Relaxed structures: AuSn4 with Zn on 6 of 16 Sn sites

The cell and atoms relaxed within their starting symmetry. The learned potential PET-MAD chose the sites of any additives.

The crystal (Au4Sn10Zn6), relaxed in r2SCAN:
20
Lattice="6.6193 -0.0296 -0.0003 3.0981 8.3461 0.0309 3.1409 -1.0814 8.3891" pbc="T T T"
Au 6.595 0.006 0.02
Sn 3.812 5.693 0.025
Au 8.03 4.167 0.061
Sn 7.292 6.856 0.09
Sn 5.595 2.661 0.248
Zn 5.2 7.748 1.649
Zn 3.364 3.403 1.734
Sn 6.116 0.774 2.741
Sn 7.227 3.655 2.792
Sn 4.861 5.336 3.061
Zn 3.443 1.161 3.249
Au 8.189 -0.461 4.162
Au 9.578 3.553 4.31
Zn 7.704 1.961 5.222
Sn 9.383 6.132 5.442
Sn 3.919 -0.532 5.68
Sn 5.031 2.347 5.73
Zn 7.782 -0.281 6.739
Zn 9.044 3.721 6.855
Sn 5.552 0.461 8.225
